Relaxed structures: ZnAl4As4S

Biaxial strain was applied to ZnAl4As4S in the (0001) plane. Positive strain is tensile. Indices refer to the conventional cell of the ordered crystal (R3m). The atoms and the rest of the lattice relaxed, so that the only stress is the imposed one.

ZnAl4As4S (R3m), -1.2% biaxial strain in the (0001) plane, relaxed in HSE06:
{"group": "R3m", "cell": {"a": 3.946, "c": 48.975}, "sites": [["Al", "3a", 0, 0, 0.2013], ["Al", "3a", 0, 0, 0.3995], ["Al", "3a", 0, 0, 0.6023], ["Al", "3a", 0, 0, 0.8004], ["As", "3a", 0, 0, 0.1509], ["As", "3a", 0, 0, 0.5518], ["As", "3a", 0, 0, 0.7499], ["As", "3a", 0, 0, 0.9527], ["S", "3a", 0, 0, 0.353], ["Zn", "3a", 0, 0, 0.002]]}

ZnAl4As4S (R3m), -1.2% biaxial strain in the (0001) plane, relaxed in PBEsol:
{"group": "R3m", "cell": {"a": 3.933, "c": 48.798}, "sites": [["Al", "3a", 0, 0, 0.2014], ["Al", "3a", 0, 0, 0.3991], ["Al", "3a", 0, 0, 0.6027], ["Al", "3a", 0, 0, 0.8002], ["As", "3a", 0, 0, 0.1509], ["As", "3a", 0, 0, 0.5521], ["As", "3a", 0, 0, 0.7497], ["As", "3a", 0, 0, 0.9532], ["S", "3a", 0, 0, 0.3523], ["Zn", "3a", 0, 0, 0.0022]]}

ZnAl4As4S (R3m), -1.2% biaxial strain in the (0001) plane, relaxed in r2SCAN:
{"group": "R3m", "cell": {"a": 3.939, "c": 48.866}, "sites": [["Al", "3a", 0, 0, 0.1997], ["Al", "3a", 0, 0, 0.3975], ["Al", "3a", 0, 0, 0.6006], ["Al", "3a", 0, 0, 0.7986], ["As", "3a", 0, 0, 0.0471], ["As", "3a", 0, 0, 0.2502], ["As", "3a", 0, 0, 0.448], ["As", "3a", 0, 0, 0.8491], ["S", "3a", 0, 0, 0.6473], ["Zn", "3a", 0, 0, 0.998]]}

ZnAl4As4S (R3m), -2.4% biaxial strain in the (0001) plane, relaxed in HSE06:
{"group": "R3m", "cell": {"a": 3.898, "c": 49.292}, "sites": [["Al", "3a", 0, 0, 0.2011], ["Al", "3a", 0, 0, 0.3994], ["Al", "3a", 0, 0, 0.6021], ["Al", "3a", 0, 0, 0.8002], ["As", "3a", 0, 0, 0.1511], ["As", "3a", 0, 0, 0.552], ["As", "3a", 0, 0, 0.7501], ["As", "3a", 0, 0, 0.9529], ["S", "3a", 0, 0, 0.3531], ["Zn", "3a", 0, 0, 0.0018]]}

ZnAl4As4S (R3m), -2.4% biaxial strain in the (0001) plane, relaxed in PBEsol:
{"group": "R3m", "cell": {"a": 3.885, "c": 49.137}, "sites": [["Al", "3a", 0, 0, 0.2012], ["Al", "3a", 0, 0, 0.3989], ["Al", "3a", 0, 0, 0.6025], ["Al", "3a", 0, 0, 0.8], ["As", "3a", 0, 0, 0.1511], ["As", "3a", 0, 0, 0.5523], ["As", "3a", 0, 0, 0.7499], ["As", "3a", 0, 0, 0.9534], ["S", "3a", 0, 0, 0.3525], ["Zn", "3a", 0, 0, 0.002]]}

ZnAl4As4S (R3m), -2.4% biaxial strain in the (0001) plane, relaxed in r2SCAN:
{"group": "R3m", "cell": {"a": 3.891, "c": 49.176}, "sites": [["Al", "3a", 0, 0, 0.1999], ["Al", "3a", 0, 0, 0.3977], ["Al", "3a", 0, 0, 0.6008], ["Al", "3a", 0, 0, 0.7988], ["As", "3a", 0, 0, 0.0469], ["As", "3a", 0, 0, 0.25], ["As", "3a", 0, 0, 0.4478], ["As", "3a", 0, 0, 0.8489], ["S", "3a", 0, 0, 0.6472], ["Zn", "3a", 0, 0, 0.9982]]}

ZnAl4As4S (R3m), -3.6% biaxial strain in the (0001) plane, relaxed in HSE06:
{"group": "R3m", "cell": {"a": 3.85, "c": 49.62}, "sites": [["Al", "3a", 0, 0, 0.2], ["Al", "3a", 0, 0, 0.3981], ["Al", "3a", 0, 0, 0.6008], ["Al", "3a", 0, 0, 0.7991], ["As", "3a", 0, 0, 0.0469], ["As", "3a", 0, 0, 0.2497], ["As", "3a", 0, 0, 0.4477], ["As", "3a", 0, 0, 0.8487], ["S", "3a", 0, 0, 0.6468], ["Zn", "3a", 0, 0, 0.9984]]}

ZnAl4As4S (R3m), -3.6% biaxial strain in the (0001) plane, relaxed in PBEsol:
{"group": "R3m", "cell": {"a": 3.838, "c": 49.485}, "sites": [["Al", "3a", 0, 0, 0.2002], ["Al", "3a", 0, 0, 0.3978], ["Al", "3a", 0, 0, 0.6013], ["Al", "3a", 0, 0, 0.799], ["As", "3a", 0, 0, 0.0463], ["As", "3a", 0, 0, 0.2499], ["As", "3a", 0, 0, 0.4474], ["As", "3a", 0, 0, 0.8487], ["S", "3a", 0, 0, 0.6474], ["Zn", "3a", 0, 0, 0.9982]]}

ZnAl4As4S (R3m), -3.6% biaxial strain in the (0001) plane, relaxed in r2SCAN:
{"group": "R3m", "cell": {"a": 3.843, "c": 49.496}, "sites": [["Al", "3a", 0, 0, 0.2], ["Al", "3a", 0, 0, 0.3979], ["Al", "3a", 0, 0, 0.601], ["Al", "3a", 0, 0, 0.799], ["As", "3a", 0, 0, 0.0467], ["As", "3a", 0, 0, 0.2498], ["As", "3a", 0, 0, 0.4476], ["As", "3a", 0, 0, 0.8487], ["S", "3a", 0, 0, 0.647], ["Zn", "3a", 0, 0, 0.9984]]}

ZnAl4As4S (R3m), -3.6% biaxial strain in the (0001) plane, other dimensions held, relaxed in HSE06:
{"group": "R3m", "cell": {"a": 3.85, "c": 48.67}, "sites": [["Al", "3a", 0, 0, 0.1999], ["Al", "3a", 0, 0, 0.3979], ["Al", "3a", 0, 0, 0.6007], ["Al", "3a", 0, 0, 0.7989], ["As", "3a", 0, 0, 0.047], ["As", "3a", 0, 0, 0.2499], ["As", "3a", 0, 0, 0.4479], ["As", "3a", 0, 0, 0.8489], ["S", "3a", 0, 0, 0.6471], ["Zn", "3a", 0, 0, 0.9981]]}

ZnAl4As4S (R3m), -3.6% biaxial strain in the (0001) plane, other dimensions held, relaxed in PBEsol:
{"group": "R3m", "cell": {"a": 3.838, "c": 48.471}, "sites": [["Al", "3a", 0, 0, 0.2001], ["Al", "3a", 0, 0, 0.3975], ["Al", "3a", 0, 0, 0.6011], ["Al", "3a", 0, 0, 0.7988], ["As", "3a", 0, 0, 0.0464], ["As", "3a", 0, 0, 0.2501], ["As", "3a", 0, 0, 0.4476], ["As", "3a", 0, 0, 0.8488], ["S", "3a", 0, 0, 0.6477], ["Zn", "3a", 0, 0, 0.9978]]}

ZnAl4As4S (R3m), -3.6% biaxial strain in the (0001) plane, other dimensions held, relaxed in r2SCAN:
{"group": "R3m", "cell": {"a": 3.843, "c": 48.568}, "sites": [["Al", "3a", 0, 0, 0.1999], ["Al", "3a", 0, 0, 0.3977], ["Al", "3a", 0, 0, 0.6009], ["Al", "3a", 0, 0, 0.7988], ["As", "3a", 0, 0, 0.0468], ["As", "3a", 0, 0, 0.25], ["As", "3a", 0, 0, 0.4478], ["As", "3a", 0, 0, 0.8489], ["S", "3a", 0, 0, 0.6474], ["Zn", "3a", 0, 0, 0.9981]]}
